Relaxed surfaces of WRu3 (P-6m2)

Miller indices refer to the conventional cell with roughly a = 2.8 Å, c = 8.8 Å. A slab's termination, or an adsorbate's site, needn't be the most stable one. Unless it was free, the lattice is the bulk crystal's, which may come from another functional.

A (10-12) slab (21 Ru and 7 W atoms), relaxed in r2SCAN with the first 12 atoms held:
28
Lattice="2.7374 0 0 0 9.9145 0 0 0 27.6053" pbc="T T F"
Ru 1.369 3.042 11.534
Ru 0 8.095 11.586
Ru 1.369 0.422 11.907
W 0 5.38 11.907
Ru 0 1.908 13.616
Ru 1.369 6.962 13.668
W 1.369 4.246 13.989
Ru 0 9.203 13.989
Ru 1.369 0.775 15.698
Ru 0 5.828 15.75
W 0 3.112 16.071
Ru 1.369 8.07 16.071
Ru 0 0.428 7.536
Ru 1.369 5.445 7.477
W 0 7.709 7.676
Ru 1.369 2.654 7.831
Ru 0 4.208 9.47
Ru 1.369 9.221 9.497
Ru 0 1.553 9.801
W 1.369 6.531 9.767
Ru 1.369 4.685 17.872
Ru 0 9.579 17.854
W 1.369 1.955 18.146
Ru 0 6.917 18.164
Ru 1.369 8.458 19.794
Ru 0 3.493 19.852
Ru 1.369 5.78 20.13
W 0 0.825 20.227

A (10-11) slab (21 Ru and 7 W atoms), relaxed in r2SCAN with the first 12 atoms held:
28
Lattice="2.7374 0 0 1.3687 9.0243 0 0 0 29.8131" pbc="T T F"
W 1.369 7.779 11.945
Ru 2.737 5.418 12.121
Ru 2.737 2.955 13.089
Ru 1.369 0.7 13.294
W 2.737 7.156 14.232
Ru 1.369 4.795 14.408
Ru 1.369 2.332 15.376
Ru 2.737 0.077 15.581
W 1.369 6.533 16.52
Ru 2.737 4.172 16.696
Ru 2.737 1.71 17.663
Ru 2.737 8.479 17.868
W 1.369 9.012 7.428
Ru 2.737 6.764 7.641
Ru 2.737 4.149 8.586
Ru 1.369 1.92 8.698
W 2.737 8.354 9.63
Ru 1.369 6.049 9.855
Ru 1.369 3.581 10.788
Ru 2.737 1.311 10.965
W 2.737 5.883 18.843
Ru 1.369 3.573 19.023
Ru 1.369 1.079 19.944
Ru 1.369 7.838 20.166
Ru 2.737 2.942 21.205
W 1.369 5.263 21.18
Ru 2.737 0.457 22.105
Ru 2.737 7.267 22.317

A (10-13) slab (21 Ru and 7 W atoms), relaxed in r2SCAN with the first 10 atoms held:
28
Lattice="2.7374 0 0 1.3687 11.2427 0 0 0 27.474" pbc="T T F"
W 2.737 3.744 11.842
Ru 2.737 6.473 12.029
Ru 1.369 8.616 12.76
Ru 2.737 0.017 12.878
W 1.369 2.245 13.678
Ru 1.369 4.973 13.865
Ru 2.737 7.116 14.596
Ru 2.737 9.76 14.714
W 2.737 0.745 15.514
Ru 2.737 3.473 15.702
Ru 1.369 4.715 7.544
W 2.737 6.833 8.138
Ru 2.737 9.429 8.464
Ru 2.737 0.33 9.17
Ru 2.737 3.1 9.227
W 1.369 5.264 9.98
Ru 1.369 7.971 10.211
Ru 2.737 10.123 10.891
Ru 1.369 1.524 11.069
Ru 1.369 5.62 16.411
Ru 1.369 8.271 16.625
W 2.737 10.472 17.344
Ru 1.369 2.012 17.51
Ru 2.737 4.091 18.316
Ru 2.737 6.776 18.325
W 1.369 8.947 19.155
Ru 2.737 0.432 19.273
Ru 1.369 2.593 19.912

A (20-23) slab (30 Ru and 10 W atoms), relaxed in r2SCAN with the first 16 atoms held:
40
Lattice="2.7374 0 0 1.3687 18.811 0 0 0 25.277" pbc="T T F"
Ru 1.369 13.757 10.662
W 2.737 16.122 10.774
Ru 2.737 8.932 11.252
Ru 1.369 11.195 11.323
Ru 1.369 3.904 11.759
W 2.737 6.268 11.872
Ru 1.369 17.889 12.349
Ru 1.369 1.342 12.42
Ru 2.737 12.861 12.857
W 1.369 15.226 12.969
Ru 1.369 8.036 13.447
Ru 2.737 10.299 13.518
Ru 2.737 3.007 13.954
W 1.369 5.372 14.066
Ru 2.737 16.993 14.544
Ru 2.737 0.445 14.615
Ru 1.368 5.804 7.483
W 2.738 8.05 7.55
Ru 2.738 0.862 8.083
Ru 1.369 3.092 8.125
Ru 2.737 14.803 8.586
W 1.369 17.055 8.553
Ru 1.368 9.802 9.067
Ru 2.737 12.042 9.199
Ru 2.737 4.817 9.602
W 1.369 7.141 9.658
Ru 2.737 18.756 10.145
Ru 2.737 2.221 10.209
Ru 1.369 12.019 15.115
W 2.737 14.325 15.164
Ru 2.738 7.111 15.644
Ru 1.369 9.401 15.695
Ru 1.369 2.143 16.07
W 2.737 4.447 16.304
Ru 1.369 16.035 16.672
Ru 2.738 18.334 16.68
Ru 2.737 11.096 17.165
W 1.368 13.405 17.341
Ru 1.369 6.275 17.71
Ru 2.737 8.5 17.765

A (20-23) slab (60 Ru and 20 W atoms), relaxed in r2SCAN with the first 28 atoms held:
80
Lattice="2.7374 0 0 0 37.6219 0 0 0 25.7843" pbc="T T F"
Ru 0 4.8 11.169
Ru 1.369 23.611 11.169
W 1.369 7.165 11.281
W 0 25.976 11.281
Ru 0 2.238 11.83
Ru 0 18.786 11.759
Ru 1.369 21.049 11.83
Ru 1.369 37.597 11.759
Ru 1.369 13.757 12.267
Ru 0 32.568 12.267
W 0 16.122 12.379
W 1.369 34.933 12.379
Ru 0 8.932 12.857
Ru 1.369 11.195 12.928
Ru 1.369 27.743 12.857
Ru 0 30.006 12.928
Ru 1.369 3.904 13.364
Ru 0 22.715 13.364
W 0 6.268 13.476
W 1.369 25.079 13.476
Ru 1.369 1.342 14.025
Ru 1.369 17.889 13.954
Ru 0 20.153 14.025
Ru 0 36.7 13.954
Ru 0 12.861 14.461
Ru 1.369 31.672 14.461
W 1.369 15.226 14.574
W 0 34.037 14.574
Ru 1.369 1.718 7.509
Ru 0 3.96 7.62
W 1.369 36.758 7.928
Ru 1.369 15.655 7.991
Ru 0 34.497 7.967
W 0 17.906 8.058
Ru 0 10.717 8.593
Ru 1.369 12.944 8.634
Ru 1.369 29.527 8.591
Ru 0 31.766 8.638
Ru 1.369 5.749 9.009
W 0 8.074 9.048
Ru 0 24.659 9.095
W 1.369 26.914 9.06
Ru 0 0.835 9.593
Ru 1.369 3.089 9.628
Ru 1.369 19.651 9.57
Ru 0 21.898 9.707
Ru 0 14.667 10.105
Ru 1.369 33.494 10.098
W 0 35.829 10.135
W 1.369 16.987 10.161
Ru 1.369 9.787 10.642
Ru 0 12.069 10.724
Ru 0 28.611 10.656
Ru 1.369 30.893 10.717
Ru 1.369 8.038 15.081
Ru 0 10.288 15.127
Ru 0 26.858 15.079
Ru 1.369 29.103 15.134
Ru 0 3.055 15.617
Ru 1.369 21.872 15.611
W 1.369 5.367 15.667
W 0 24.176 15.662
Ru 0 16.918 16.104
Ru 1.369 35.785 16.148
Ru 0 0.45 16.2
Ru 1.369 19.242 16.162
Ru 1.369 12.003 16.552
Ru 0 30.811 16.578
W 0 14.297 16.736
W 1.369 33.112 16.815
Ru 0 7.076 17.188
Ru 1.369 9.379 17.204
Ru 1.369 25.879 17.189
Ru 0 28.191 17.205
Ru 0 20.962 17.622
Ru 1.369 2.139 17.67
W 0 4.45 17.845
W 1.369 23.261 17.828
Ru 0 34.946 18.207
Ru 1.369 37.172 18.276

A (20-21) slab (27 Ru and 9 W atoms), relaxed in r2SCAN with the first 14 atoms held:
36
Lattice="2.7374 0 0 1.3687 17.5753 0 0 0 25.22" pbc="T T F"
Ru 2.737 1.785 10.803
W 1.369 8.308 10.894
Ru 2.737 5.99 11.375
Ru 1.369 12.622 11.481
Ru 2.737 10.413 11.978
W 1.369 16.936 12.068
Ru 2.737 14.618 12.55
Ru 2.737 3.674 12.655
Ru 1.369 1.465 13.152
W 2.737 7.988 13.243
Ru 1.369 5.67 13.724
Ru 2.737 12.302 13.83
Ru 1.369 10.093 14.327
W 2.737 16.616 14.417
W 1.369 17.572 7.439
Ru 2.737 15.374 7.941
Ru 2.737 4.285 8.136
Ru 1.369 2.053 8.48
W 2.737 8.622 8.597
Ru 1.369 6.355 9.051
Ru 2.737 12.904 9.215
Ru 1.369 10.696 9.628
W 2.737 17.206 9.706
Ru 1.369 14.941 10.229
Ru 1.369 3.978 10.305
Ru 1.369 14.363 14.93
Ru 1.369 3.354 14.999
Ru 2.737 1.13 15.505
W 1.369 7.685 15.648
Ru 2.737 5.373 15.988
Ru 1.369 12.014 16.113
Ru 2.737 9.81 16.558
W 1.369 16.277 16.804
Ru 2.737 3.001 17.212
Ru 2.737 13.995 17.155
Ru 1.369 0.834 17.72

A (20-25) slab (33 Ru and 11 W atoms), relaxed in r2SCAN with the first 16 atoms held:
44
Lattice="2.7374 0 0 1.3687 21.0659 0 0 0 25.1413" pbc="T T F"
W 1.369 15.73 10.912
Ru 1.369 18.464 10.861
Ru 1.369 2.241 11.29
Ru 2.737 20.663 11.402
Ru 2.737 7.264 11.841
W 2.737 4.53 11.892
Ru 1.369 12.107 12.269
Ru 1.369 9.463 12.382
Ru 2.737 17.13 12.821
W 2.737 14.396 12.872
Ru 2.737 0.907 13.249
Ru 1.369 19.329 13.362
Ru 1.369 5.93 13.801
W 1.369 3.196 13.852
Ru 2.737 10.773 14.229
Ru 2.737 8.129 14.342
Ru 1.369 5.07 7.504
Ru 1.369 2.25 7.663
W 2.737 7.293 7.901
Ru 2.737 9.909 8.033
Ru 1.369 14.9 8.496
Ru 1.369 12.089 8.553
W 2.737 17.123 8.944
Ru 2.737 19.755 9.009
Ru 2.737 3.595 9.332
Ru 2.737 0.942 9.389
W 1.369 5.891 9.876
Ru 1.369 8.589 9.867
Ru 2.737 13.476 10.341
Ru 2.737 10.8 10.402
W 1.369 13.042 14.828
Ru 1.369 15.789 14.806
Ru 2.737 17.974 15.33
Ru 2.737 20.634 15.274
W 2.737 1.833 15.795
Ru 2.737 4.599 15.808
Ru 1.369 9.502 16.096
Ru 1.369 6.812 16.171
Ru 2.737 14.385 16.667
W 2.737 11.701 16.769
Ru 1.369 19.326 17.097
Ru 1.369 16.637 17.165
Ru 1.369 2.998 17.597
W 1.369 0.471 17.766

A (30-31) slab (42 Ru and 14 W atoms), relaxed in r2SCAN with the first 22 atoms held:
56
Lattice="2.7374 0 0 1.3687 26.2294 0 0 0 25.9595" pbc="T T F"
Ru 1.369 12.793 10.911
Ru 2.737 6.164 11.103
W 1.369 17.129 11.305
Ru 2.737 10.608 11.507
Ru 1.369 21.465 11.698
Ru 2.737 14.835 11.89
W 1.369 25.801 12.092
Ru 2.737 19.28 12.294
Ru 2.737 3.907 12.485
Ru 2.737 23.507 12.677
W 2.737 8.243 12.879
Ru 1.369 1.722 13.081
Ru 2.737 12.579 13.272
Ru 1.369 5.949 13.464
W 2.737 16.915 13.666
Ru 1.369 10.394 13.868
Ru 2.737 21.251 14.059
Ru 1.369 14.621 14.251
W 2.737 25.587 14.453
Ru 1.369 19.066 14.655
Ru 1.369 3.693 14.846
Ru 1.369 23.293 15.038
W 1.369 26.224 7.43
Ru 2.737 4.311 7.943
Ru 2.737 24.051 8.034
W 2.737 8.664 8.205
Ru 1.369 2.098 8.371
Ru 2.737 12.99 8.731
Ru 1.369 6.421 8.764
W 2.737 17.344 8.998
Ru 1.369 10.768 9.161
Ru 2.737 21.647 9.419
Ru 1.369 15.1 9.55
W 2.737 25.959 9.714
Ru 1.369 19.462 9.934
Ru 1.369 4.102 10.116
Ru 1.369 23.725 10.34
W 1.369 8.455 10.512
Ru 2.737 1.915 10.704
W 1.369 8.002 15.262
Ru 2.737 1.455 15.447
Ru 1.369 12.354 15.632
Ru 2.737 5.773 15.854
W 1.369 16.706 16.078
Ru 2.737 10.151 16.233
Ru 1.369 21.056 16.367
Ru 2.737 14.415 16.526
Ru 2.737 18.872 16.892
W 1.369 25.372 16.854
Ru 2.737 3.469 17.136
Ru 2.737 23.091 17.289
Ru 1.369 1.299 17.704
W 2.737 7.769 17.651
Ru 2.737 12.091 17.855
Ru 1.369 5.502 18.1
Ru 1.369 9.946 18.458

A (30-31) slab (42 Ru and 14 W atoms), relaxed in r2SCAN with the first 22 atoms held:
56
Lattice="2.7374 0 0 1.3687 26.2294 0 0 0 25.9496" pbc="T T F"
W 1.369 17.129 10.911
Ru 2.737 10.608 11.113
Ru 1.369 21.465 11.305
Ru 2.737 14.835 11.497
W 1.369 25.801 11.698
Ru 2.737 19.28 11.9
Ru 2.737 3.907 12.092
Ru 2.737 23.507 12.284
W 2.737 8.243 12.485
Ru 1.369 1.722 12.687
Ru 2.737 12.579 12.879
Ru 1.369 5.949 13.071
W 2.737 16.915 13.272
Ru 1.369 10.394 13.474
Ru 2.737 21.251 13.666
Ru 1.369 14.621 13.858
W 2.737 25.587 14.059
Ru 1.369 19.066 14.261
Ru 1.369 3.693 14.453
Ru 1.369 23.293 14.645
W 1.369 8.029 14.846
Ru 2.737 1.508 15.048
Ru 2.737 4.317 7.558
W 2.737 8.67 7.801
Ru 1.369 2.153 8.111
Ru 2.737 12.99 8.332
Ru 1.369 6.445 8.37
W 2.737 17.337 8.603
Ru 1.369 10.771 8.759
Ru 2.737 21.659 9.122
Ru 1.369 15.095 9.155
W 2.737 26.019 9.297
Ru 1.369 19.434 9.555
Ru 1.369 4.077 9.735
Ru 1.369 23.764 9.932
W 1.369 8.451 10.112
Ru 2.737 1.894 10.355
Ru 1.369 12.793 10.51
Ru 2.737 6.181 10.69
Ru 1.369 12.353 15.243
Ru 2.737 5.784 15.447
W 1.369 16.701 15.624
Ru 2.737 10.147 15.846
Ru 1.369 21.018 15.99
Ru 2.737 14.469 16.245
W 1.369 25.386 16.462
Ru 2.737 18.781 16.601
Ru 2.737 3.502 16.748
Ru 2.737 23.097 16.862
Ru 1.369 1.323 17.293
W 2.737 7.811 17.251
Ru 2.737 12.14 17.53
Ru 1.369 5.534 17.694
W 2.737 16.44 17.952
Ru 1.369 9.968 18.098
Ru 1.369 14.189 18.46

A (10-14) slab (21 Ru and 7 W atoms), relaxed in r2SCAN with the first 10 atoms held:
28
Lattice="2.7374 0 0 0 12.874 0 0 0 26.0445" pbc="T T F"
W 0 2.397 11.686
Ru 0 8.834 11.686
Ru 0 11.433 12.18
Ru 0 5.07 12.261
W 1.369 0.651 13.289
Ru 1.369 7.088 13.289
Ru 1.369 9.687 13.784
Ru 1.369 3.324 13.864
Ru 0 5.341 14.893
W 0 11.778 14.893
Ru 1.369 3.981 7.582
W 0 6.008 8.456
Ru 0 12.29 8.652
Ru 0 2.155 9.018
Ru 0 8.515 9.149
Ru 1.369 10.609 10.021
W 1.369 4.19 10.056
Ru 1.369 0.31 10.592
Ru 1.369 6.838 10.678
Ru 0 1.607 15.438
Ru 0 7.917 15.45
Ru 1.369 3.561 16.528
W 1.369 10 16.475
Ru 1.369 6.218 16.93
Ru 1.369 12.68 17.089
Ru 0 1.864 17.923
W 0 8.247 18.096
Ru 0 10.755 18.494
